Relaxed structures: F-43m ZnTe(110) on P21/c HfO2(10-1)

4 cells of ZnTe(110) on 3 of HfO2(10-1), with [1-10] along [111]; the film is strained by +4.1% and −4.6% in the plane and +0.0% along its normal. The learned potential PET-MAD placed the film on the substrate, for up to three pairs of terminations. DFT then relaxed up to 6 Å on each side of the interface, with the rest of the substrate held and the rest of the film rigid, and the same atoms of each slab alone.

The strained slab of F-43m ZnTe(110) alone (36 Te and 36 Zn atoms), relaxed in r2SCAN+rVV10:
72
Lattice="5.1704 6.7011 0 -10.3409 6.7011 0 0 0 30.72" pbc="T T F"
Te -1.765 5.595 6.569
Te -6.937 8.947 6.568
Te 0.82 8.946 6.569
Te -4.35 12.297 6.57
Zn -2.074 3.167 7.319
Zn -7.244 6.519 7.319
Zn 0.511 6.518 7.319
Zn -4.66 9.869 7.319
Zn 2.229 2.906 8.827
Zn -2.942 6.257 8.826
Zn 4.814 6.257 8.827
Zn -0.356 9.607 8.827
Te -0.341 2.155 8.943
Te -5.511 5.505 8.943
Te 2.244 5.505 8.943
Te -2.926 8.856 8.943
Te -1.656 5.514 11.041
Te -6.826 8.864 11.042
Te 0.93 8.865 11.041
Te -4.241 12.214 11.042
Zn -1.683 2.915 11.085
Zn -6.854 6.266 11.085
Zn 0.902 6.266 11.085
Zn -4.269 9.616 11.085
Te -0.347 2.152 13.207
Zn 2.207 2.911 13.208
Te -5.517 5.503 13.207
Te 2.238 5.503 13.207
Zn -2.964 6.262 13.208
Zn 4.792 6.262 13.208
Te -2.932 8.853 13.207
Zn -0.378 9.612 13.208
Zn -1.671 2.911 15.36
Te -1.64 5.503 15.36
Zn -6.841 6.262 15.36
Zn 0.914 6.262 15.36
Te -6.81 8.853 15.36
Te 0.946 8.853 15.36
Zn -4.256 9.612 15.36
Te -4.225 12.204 15.36
Te -0.347 2.152 17.512
Zn 2.207 2.911 17.513
Te -5.517 5.503 17.512
Te 2.238 5.503 17.512
Zn -2.964 6.262 17.513
Zn 4.792 6.262 17.513
Te -2.932 8.853 17.512
Zn -0.378 9.612 17.513
Zn -1.679 2.913 19.636
Zn -6.85 6.263 19.636
Zn 0.906 6.263 19.636
Zn -4.264 9.614 19.636
Te -1.652 5.512 19.677
Te -6.822 8.863 19.677
Te 0.934 8.863 19.677
Te -4.237 12.213 19.677
Te -0.336 2.149 21.778
Te -5.507 5.5 21.778
Te 2.249 5.5 21.778
Te -2.921 8.85 21.778
Zn 2.234 2.901 21.895
Zn -2.937 6.252 21.895
Zn 4.819 6.252 21.895
Zn -0.352 9.602 21.895
Zn -2.067 3.162 23.403
Zn -7.237 6.512 23.403
Zn 0.519 6.512 23.403
Zn -4.652 9.863 23.403
Te -1.759 5.591 24.152
Te -6.93 8.942 24.152
Te 0.826 8.942 24.152
Te -4.345 12.292 24.152
